Relaxed crystal structures

Mn7As8 (P-3m1), relaxed in r2SCAN:
{"group": "P-3m1", "cell": {"a": 7.368, "c": 5.69}, "sites": [["Mn", "3e", 0.5, 0, 0], ["Mn", "1b", 0, 0, 0.5], ["Mn", "3f", 0.5, 0, 0.5], ["As", "2d", "1/3", "2/3", 0.7441], ["As", "6i", 0.1656, 0.8344, 0.2509]]}

MnAs2 (C2/m), relaxed in r2SCAN:
{"group": "C2/m", "cell": {"a": 9.36, "b": 3.405, "c": 7.458, "beta": 120.97}, "sites": [["Mn", "4i", 0.157, 0, 0.1947], ["As", "4i", 0.4056, 0, 0.0988], ["As", "4i", 0.1503, 0, 0.5348]]}

MnAs2 (P21/c), relaxed in r2SCAN:
{"group": "P2_1/c", "cell": {"a": 9.213, "b": 6.102, "c": 6.12, "beta": 102.5}, "sites": [["Mn", "2a", 0, 0, 0], ["Mn", "4e", 0.3309, 0.0024, 0.6096], ["As", "4e", 0.0756, 0.8844, 0.4071], ["As", "4e", 0.2628, 0.3843, 0.4738], ["As", "4e", 0.4044, 0.6274, 0.7586]]}
